Relaxed point defects in Pd4SrAl (P4/mmm)

Each is one defect in a periodic cell, named by the atoms that it adds and removes. Nearby atoms may have rearranged, and its site needn't be the most stable one. Unless it was free, the lattice is the bulk crystal's, which may come from another functional.

One interstitial B atom (Al10BPd40Sr10), relaxed in r2SCAN with the lattice free:
61
Lattice="8.4183 -4.2092 0 4.2092 8.4183 0 0 0 11.655" pbc="T T T"
Sr 8.409 4.199 2.044
Pd 6.327 -2.129 2.147
Sr 4.235 -0.036 2.082
Sr 8.374 0.016 2.082
Pd 6.281 2.108 2.147
Pd 10.5 2.072 2.147
Sr 4.226 4.234 2.082
Sr 12.592 4.164 2.082
Pd 6.318 6.326 2.147
Pd 2.095 2.094 2.174
Pd 8.411 -2.115 4.328
Pd 2.095 -0.008 4.328
Pd 6.304 -0.01 4.343
Pd 10.513 -0.012 4.328
Pd 4.197 2.095 4.328
Pd 8.406 2.1 4.333
Pd 6.31 4.202 4.333
Pd 10.508 4.196 4.333
Pd 4.2 6.303 4.343
Pd 8.411 6.298 4.333
Al 6.306 -2.119 5.819
Al 4.195 -0.013 5.819
Al 8.413 -0.008 5.819
Al 2.095 2.094 5.819
Al 6.302 2.099 5.819
Al 10.509 2.092 5.819
Al 4.202 4.194 5.819
Al 8.409 4.199 5.819
Al 12.615 4.203 5.819
Al 6.309 6.305 5.819
Pd 8.411 -2.115 7.31
Pd 2.095 -0.008 7.31
Pd 6.304 -0.01 7.295
Pd 10.513 -0.012 7.31
Pd 4.197 2.095 7.31
Pd 8.406 2.1 7.305
Pd 6.31 4.202 7.305
Pd 10.508 4.196 7.305
Pd 4.2 6.303 7.295
Pd 8.411 6.298 7.305
Pd 6.327 -2.129 9.491
Pd 2.095 2.094 9.464
Pd 6.281 2.108 9.491
Pd 10.5 2.072 9.491
Pd 6.318 6.326 9.491
Sr 4.235 -0.036 9.556
Sr 8.374 0.016 9.556
Sr 4.226 4.234 9.556
Sr 8.409 4.199 9.594
Sr 12.592 4.164 9.556
Pd 4.212 -2.102 11.646
Pd 8.361 -2.119 11.646
Pd 2.099 -0.058 11.646
Pd 6.304 -0.01 11.646
Pd 10.509 0.037 11.646
B 2.095 2.094 11.646
Pd 4.247 2.098 11.646
Pd 8.396 2.081 11.646
Pd 6.291 4.212 11.646
Pd 10.527 4.186 11.646
Pd 4.2 6.303 11.646
